Relaxed structures from a DFT study of a neutral Pb atom on Si's site in Cl-covered Si(001)-2×1

They can include metastable forms and reference structures, such as a clean host or a free molecule. Learned potentials proposed many of the starting structures, and made any amorphous part.

A slab (Cl16H32PbSi223), relaxed in r2SCAN+rVV10 with the first 64 atoms held:
272
Lattice="15.3748 0 0 0 15.3748 0 0 0 32.5" pbc="T T F"
H 1.133 1.922 6
H 2.711 1.922 6
H 4.977 1.922 6
H 6.554 1.922 6
H 8.82 1.922 6
H 10.398 1.922 6
H 12.664 1.922 6
H 14.242 1.922 6
H 1.133 5.766 6
H 2.711 5.766 6
H 4.977 5.766 6
H 6.554 5.766 6
H 8.82 5.766 6
H 10.398 5.766 6
H 12.664 5.766 6
H 14.242 5.766 6
H 1.133 9.609 6
H 2.711 9.609 6
H 4.977 9.609 6
H 6.554 9.609 6
H 8.82 9.609 6
H 10.398 9.609 6
H 12.664 9.609 6
H 14.242 9.609 6
H 1.133 13.453 6
H 2.711 13.453 6
H 4.977 13.453 6
H 6.554 13.453 6
H 8.82 13.453 6
H 10.398 13.453 6
H 12.664 13.453 6
H 14.242 13.453 6
Si 0 1.922 6.968
Si 3.844 1.922 6.968
Si 7.687 1.922 6.968
Si 11.531 1.922 6.968
Si 0 5.766 6.968
Si 3.844 5.766 6.968
Si 7.687 5.766 6.968
Si 11.531 5.766 6.968
Si 0 9.609 6.968
Si 3.844 9.609 6.968
Si 7.687 9.609 6.968
Si 11.531 9.609 6.968
Si 0 13.453 6.968
Si 3.844 13.453 6.968
Si 7.687 13.453 6.968
Si 11.531 13.453 6.968
Si 0 0 8.327
Si 3.844 0 8.327
Si 7.687 0 8.327
Si 11.531 0 8.327
Si 0 3.844 8.327
Si 3.844 3.844 8.327
Si 7.687 3.844 8.327
Si 11.531 3.844 8.327
Si 0 7.687 8.327
Si 3.844 7.687 8.327
Si 7.687 7.687 8.327
Si 11.531 7.687 8.327
Si 0 11.531 8.327
Si 3.844 11.531 8.327
Si 7.687 11.531 8.327
Si 11.531 11.531 8.327
Si 5.766 -0.001 9.689
Si 9.609 -0.001 9.683
Si 1.921 3.843 9.681
Si 5.765 3.843 9.689
Si 9.609 3.843 9.683
Si 13.454 3.843 9.687
Si 1.921 7.688 9.681
Si 5.765 7.688 9.689
Si 9.609 7.688 9.683
Si 13.454 7.688 9.687
Si 1.919 11.536 9.678
Si 5.766 11.532 9.689
Si 9.609 11.532 9.683
Si 13.455 11.536 9.684
Si 1.92 15.369 9.678
Si 13.455 15.37 9.684
Si 1.914 1.914 11.029
Si 9.609 1.92 11.039
Si 13.461 1.915 11.04
Si 1.92 5.766 11.038
Si 5.764 5.766 11.05
Si 9.611 5.766 11.039
Si 13.455 5.766 11.049
Si 1.914 9.617 11.029
Si 5.765 9.611 11.05
Si 9.609 9.611 11.039
Si 13.461 9.616 11.04
Si 1.922 13.453 11.042
Si 9.609 13.453 11.042
Si 5.765 1.92 11.05
Si 5.766 13.453 11.053
Si 13.453 13.453 11.053
Si 0.007 1.919 12.404
Si 3.825 1.907 12.387
Si 7.694 1.922 12.407
Si 11.537 1.908 12.387
Si 0.007 5.765 12.407
Si 3.834 5.766 12.403
Si 7.694 5.765 12.402
Si 11.528 5.766 12.402
Si 0.007 9.612 12.404
Si 3.825 9.625 12.387
Si 7.694 9.609 12.407
Si 11.537 9.624 12.387
Si 0.007 13.453 12.407
Si 3.838 13.453 12.409
Si 7.694 13.453 12.409
Si 11.524 13.453 12.408
Si 3.814 3.823 13.738
Si 11.541 3.824 13.739
Si 3.814 7.709 13.738
Si 11.541 7.708 13.739
Si 0.011 -0.001 13.769
Si 3.833 0 13.768
Si 7.697 0.001 13.77
Si 11.523 0 13.768
Si 0.011 3.841 13.766
Si 7.698 3.846 13.766
Si 0.011 7.69 13.766
Si 7.698 7.684 13.766
Si 0.011 11.531 13.768
Si 3.833 11.532 13.768
Si 7.697 11.53 13.77
Si 11.523 11.532 13.768
Si 5.765 0.001 15.111
Si 13.454 -0.001 15.109
Si 1.921 3.842 15.149
Si 5.737 3.816 15.069
Si 9.638 3.818 15.112
Si 13.456 3.841 15.106
Si 1.921 7.689 15.149
Si 5.737 7.715 15.069
Si 9.638 7.712 15.112
Si 13.456 7.69 15.106
Si 5.765 11.53 15.111
Si 13.454 11.532 15.109
Si 1.922 -0.001 15.151
Si 9.61 0.002 15.151
Si 1.922 11.532 15.151
Si 9.61 11.529 15.151
Si 5.589 5.765 16.332
Si 9.781 5.765 16.397
Si 1.921 1.921 16.521
Si 5.762 1.923 16.467
Si 9.611 1.923 16.524
Si 13.455 1.921 16.461
Si 1.901 5.766 16.522
Si 13.479 5.766 16.459
Si 1.921 9.61 16.521
Si 5.762 9.608 16.467
Si 9.611 9.608 16.524
Si 13.455 9.61 16.461
Si 1.923 13.453 16.523
Si 5.766 13.453 16.464
Si 9.61 13.453 16.521
Si 13.454 13.453 16.463
Si 3.872 1.918 17.856
Si 7.656 1.877 17.859
Si 11.565 1.918 17.852
Si 15.344 1.921 17.854
Si 3.834 5.765 17.854
Pb 7.653 5.766 17.858
Si 11.609 5.765 17.851
Si 15.345 5.766 17.856
Si 3.872 9.613 17.856
Si 11.565 9.613 17.852
Si 15.344 9.61 17.854
Si 7.656 9.654 17.859
Si 3.876 13.453 17.855
Si 7.658 13.453 17.856
Si 11.563 13.453 17.852
Si 15.344 13.453 17.854
Si 15.33 0 19.216
Si 3.893 3.839 19.216
Si 11.574 3.839 19.211
Si 15.331 3.842 19.217
Si 3.893 7.692 19.216
Si 11.574 7.692 19.211
Si 15.331 7.69 19.217
Si 3.889 11.533 19.22
Si 11.575 11.533 19.215
Si 15.33 11.532 19.216
Si 7.643 11.555 19.223
Si 3.889 15.372 19.22
Si 7.643 15.351 19.224
Si 11.575 15.373 19.215
Si 7.64 3.667 19.35
Si 7.64 7.864 19.35
Si 1.922 -0.001 20.485
Si 1.925 3.841 20.484
Si 9.635 3.813 20.525
Si 1.925 7.69 20.484
Si 9.635 7.718 20.525
Si 1.922 11.533 20.485
Si 9.613 11.533 20.49
Si 9.613 15.372 20.49
Si 13.451 0 20.665
Si 5.738 3.811 20.716
Si 13.45 3.841 20.665
Si 5.738 7.72 20.716
Si 13.45 7.69 20.665
Si 5.763 11.534 20.677
Si 13.451 11.531 20.665
Si 5.762 15.372 20.677
Si 1.926 1.919 21.816
Si 9.638 1.899 21.849
Si 1.924 5.766 21.809
Si 9.606 5.765 21.815
Si 1.926 9.612 21.816
Si 9.638 9.632 21.85
Si 1.919 13.453 21.816
Si 9.613 13.453 21.82
Si 5.747 1.899 22.103
Si 13.453 1.92 22.063
Si 5.768 5.766 22.071
Si 13.449 5.766 22.056
Si 5.747 9.633 22.103
Si 13.453 9.612 22.063
Si 5.76 13.453 22.075
Si 13.445 13.453 22.059
Si 0.097 1.921 23.299
Si 3.732 1.906 23.332
Si 7.789 1.915 23.314
Si 11.455 1.906 23.339
Si 0.094 5.766 23.295
Si 3.745 5.766 23.306
Si 7.787 5.766 23.311
Si 11.434 5.766 23.304
Si 0.097 9.61 23.299
Si 3.732 9.625 23.332
Si 7.788 9.616 23.314
Si 11.455 9.626 23.339
Si 0.086 13.453 23.297
Si 3.737 13.453 23.316
Si 7.787 13.453 23.309
Si 11.435 13.453 23.314
Si 0.707 3.845 24.513
Si 3.123 3.845 24.523
Si 8.405 3.841 24.522
Si 10.823 3.843 24.524
Si 0.707 7.686 24.514
Si 3.123 7.687 24.523
Si 8.405 7.691 24.522
Si 10.823 7.689 24.524
Si 0.692 11.535 24.52
Si 3.104 11.541 24.54
Si 8.406 11.535 24.532
Si 10.825 11.541 24.548
Si 0.692 15.371 24.52
Si 3.104 15.365 24.54
Si 8.406 15.371 24.531
Si 10.825 15.366 24.548
Cl 15.335 0 26.443
Cl 15.366 3.845 26.443
Cl 15.365 7.686 26.443
Cl 15.336 11.531 26.444
Cl 7.699 3.843 26.456
Cl 3.824 3.851 26.459
Cl 11.521 3.854 26.461
Cl 3.825 7.681 26.459
Cl 7.699 7.688 26.456
Cl 11.521 7.678 26.461
Cl 3.803 11.544 26.476
Cl 7.685 11.539 26.46
Cl 11.511 11.561 26.488
Cl 11.512 15.345 26.488
Cl 3.804 15.363 26.475
Cl 7.685 15.366 26.46

A slab (Cl16H32PbSi223), relaxed in r2SCAN+rVV10 with the first 64 atoms held:
272
Lattice="15.3748 0 0 0 15.3748 0 0 0 32.5" pbc="T T F"
H 1.133 1.922 6
H 2.711 1.922 6
H 4.977 1.922 6
H 6.554 1.922 6
H 8.82 1.922 6
H 10.398 1.922 6
H 12.664 1.922 6
H 14.242 1.922 6
H 1.133 5.766 6
H 2.711 5.766 6
H 4.977 5.766 6
H 6.554 5.766 6
H 8.82 5.766 6
H 10.398 5.766 6
H 12.664 5.766 6
H 14.242 5.766 6
H 1.133 9.609 6
H 2.711 9.609 6
H 4.977 9.609 6
H 6.554 9.609 6
H 8.82 9.609 6
H 10.398 9.609 6
H 12.664 9.609 6
H 14.242 9.609 6
H 1.133 13.453 6
H 2.711 13.453 6
H 4.977 13.453 6
H 6.554 13.453 6
H 8.82 13.453 6
H 10.398 13.453 6
H 12.664 13.453 6
H 14.242 13.453 6
Si 0 1.922 6.968
Si 3.844 1.922 6.968
Si 7.687 1.922 6.968
Si 11.531 1.922 6.968
Si 0 5.766 6.968
Si 3.844 5.766 6.968
Si 7.687 5.766 6.968
Si 11.531 5.766 6.968
Si 0 9.609 6.968
Si 3.844 9.609 6.968
Si 7.687 9.609 6.968
Si 11.531 9.609 6.968
Si 0 13.453 6.968
Si 3.844 13.453 6.968
Si 7.687 13.453 6.968
Si 11.531 13.453 6.968
Si 0 0 8.327
Si 3.844 0 8.327
Si 7.687 0 8.327
Si 11.531 0 8.327
Si 0 3.844 8.327
Si 3.844 3.844 8.327
Si 7.687 3.844 8.327
Si 11.531 3.844 8.327
Si 0 7.687 8.327
Si 3.844 7.687 8.327
Si 7.687 7.687 8.327
Si 11.531 7.687 8.327
Si 0 11.531 8.327
Si 3.844 11.531 8.327
Si 7.687 11.531 8.327
Si 11.531 11.531 8.327
Si 1.922 0 9.685
Si 5.765 0 9.691
Si 9.61 0 9.685
Si 13.453 0 9.69
Si 1.922 3.844 9.686
Si 5.755 3.827 9.675
Si 9.62 3.827 9.669
Si 13.452 3.844 9.692
Si 1.922 7.687 9.687
Si 5.768 7.687 9.69
Si 9.607 7.687 9.685
Si 13.452 7.687 9.693
Si 1.922 11.531 9.686
Si 5.755 11.547 9.675
Si 9.62 11.548 9.669
Si 13.452 11.53 9.692
Si 1.921 1.922 11.044
Si 9.61 1.918 11.047
Si 5.742 5.741 11.025
Si 9.633 5.741 11.014
Si 1.922 5.766 11.047
Si 1.922 9.609 11.046
Si 5.742 9.633 11.024
Si 9.633 9.634 11.014
Si 1.921 13.453 11.044
Si 9.61 13.457 11.047
Si 5.765 1.918 11.057
Si 13.454 1.922 11.055
Si 13.452 5.766 11.058
Si 13.452 9.609 11.058
Si 5.765 13.457 11.057
Si 13.454 13.453 11.055
Si 7.693 5.597 12.295
Si 7.693 9.777 12.295
Si 0.006 1.921 12.412
Si 3.836 1.92 12.412
Si 7.694 1.897 12.416
Si 11.526 1.92 12.412
Si 0.006 5.766 12.415
Si 3.836 5.763 12.417
Si 11.524 5.763 12.418
Si 0.006 9.608 12.415
Si 3.836 9.613 12.417
Si 11.524 9.612 12.418
Si 0.006 13.453 12.412
Si 3.836 13.455 12.412
Si 7.694 13.477 12.416
Si 11.526 13.455 12.412
Si 0.01 0 13.774
Si 3.833 0 13.776
Si 7.697 0 13.782
Si 11.523 0 13.776
Si 0.01 3.843 13.775
Si 3.83 3.84 13.776
Si 7.697 3.799 13.777
Si 11.526 3.841 13.776
Si 0.01 7.687 13.778
Si 3.787 7.688 13.779
Pb 7.702 7.687 13.793
Si 11.566 7.688 13.782
Si 0.01 11.531 13.775
Si 3.83 11.535 13.776
Si 11.526 11.535 13.776
Si 7.697 11.575 13.777
Si 5.763 0 15.12
Si 13.454 0 15.117
Si 5.761 3.845 15.116
Si 13.456 3.843 15.119
Si 13.477 7.688 15.123
Si 5.761 11.53 15.115
Si 13.456 11.532 15.119
Si 1.921 0 15.158
Si 9.612 0 15.161
Si 1.92 3.843 15.16
Si 9.615 3.845 15.157
Si 1.897 7.687 15.165
Si 1.92 11.532 15.16
Si 9.615 11.53 15.157
Si 5.587 7.687 15.251
Si 9.79 7.687 15.298
Si 1.921 1.921 16.53
Si 5.763 1.924 16.472
Si 9.612 1.924 16.53
Si 13.454 1.921 16.471
Si 5.735 5.738 16.514
Si 1.92 5.762 16.534
Si 13.456 5.762 16.476
Si 1.92 9.613 16.534
Si 5.735 9.637 16.514
Si 13.456 9.613 16.476
Si 1.921 13.454 16.53
Si 5.763 13.451 16.472
Si 9.612 13.451 16.53
Si 13.454 13.454 16.471
Si 9.642 5.737 16.575
Si 9.642 9.638 16.575
Si 3.871 1.922 17.865
Si 7.657 1.923 17.859
Si 11.566 1.921 17.865
Si 15.344 1.921 17.863
Si 3.853 5.743 17.897
Si 11.586 5.742 17.897
Si 7.657 5.768 17.865
Si 15.344 5.762 17.867
Si 3.853 9.632 17.896
Si 7.657 9.607 17.865
Si 11.586 9.632 17.897
Si 15.344 9.614 17.867
Si 3.871 13.453 17.865
Si 7.657 13.452 17.859
Si 11.566 13.453 17.865
Si 15.344 13.454 17.863
Si 3.887 0 19.224
Si 7.642 0 19.22
Si 11.578 0 19.225
Si 15.33 0 19.225
Si 3.874 3.827 19.249
Si 7.643 3.843 19.223
Si 11.593 3.827 19.249
Si 15.33 3.84 19.229
Si 3.884 7.687 19.229
Si 7.643 7.687 19.227
Si 11.583 7.687 19.23
Si 15.33 7.688 19.224
Si 3.874 11.548 19.249
Si 7.643 11.532 19.223
Si 11.593 11.548 19.249
Si 15.33 11.536 19.229
Si 1.92 0 20.494
Si 9.609 0 20.488
Si 1.911 3.833 20.51
Si 9.61 3.841 20.492
Si 1.919 7.687 20.496
Si 9.612 7.687 20.491
Si 1.911 11.542 20.51
Si 9.61 11.534 20.492
Si 5.766 0 20.672
Si 13.455 0 20.679
Si 5.766 3.841 20.677
Si 13.465 3.833 20.694
Si 5.764 7.687 20.675
Si 13.457 7.687 20.68
Si 5.766 11.534 20.677
Si 13.465 11.542 20.693
Si 1.914 1.913 21.835
Si 9.608 1.919 21.82
Si 1.919 5.765 21.825
Si 9.61 5.765 21.818
Si 1.919 9.61 21.825
Si 9.61 9.61 21.818
Si 1.914 13.462 21.835
Si 9.608 13.455 21.82
Si 5.767 1.919 22.069
Si 13.46 1.914 22.083
Si 5.766 5.765 22.067
Si 13.457 5.765 22.074
Si 5.766 9.61 22.067
Si 13.457 9.61 22.074
Si 5.767 13.455 22.07
Si 13.46 13.461 22.083
Si 0.097 1.913 23.332
Si 3.749 1.919 23.313
Si 7.784 1.919 23.311
Si 11.433 1.92 23.31
Si 0.098 5.766 23.319
Si 3.748 5.765 23.31
Si 7.785 5.765 23.307
Si 11.435 5.765 23.309
Si 0.098 9.609 23.319
Si 3.748 9.61 23.31
Si 7.785 9.61 23.307
Si 11.435 9.61 23.309
Si 0.097 13.462 23.332
Si 3.749 13.455 23.313
Si 7.784 13.455 23.311
Si 11.433 13.455 23.31
Si 3.139 0 24.535
Si 8.402 0 24.529
Si 10.817 0 24.527
Si 0.717 3.844 24.532
Si 3.134 3.843 24.525
Si 8.401 3.844 24.522
Si 10.817 3.843 24.522
Si 0.717 7.688 24.532
Si 3.134 7.687 24.525
Si 8.402 7.687 24.521
Si 10.818 7.687 24.522
Si 0.717 11.531 24.532
Si 3.134 11.532 24.525
Si 8.401 11.531 24.522
Si 10.818 11.532 24.523
Si 0.723 0 24.553
Cl 0.029 0 26.49
Cl 3.86 0 26.463
Cl 7.698 0 26.463
Cl 11.531 0 26.458
Cl 0.017 3.848 26.468
Cl 3.843 3.844 26.458
Cl 7.695 3.845 26.456
Cl 11.525 3.844 26.456
Cl 0.016 7.687 26.467
Cl 3.845 7.688 26.457
Cl 7.696 7.687 26.455
Cl 11.525 7.688 26.455
Cl 0.018 11.527 26.468
Cl 3.843 11.531 26.458
Cl 7.695 11.53 26.456
Cl 11.526 11.532 26.456
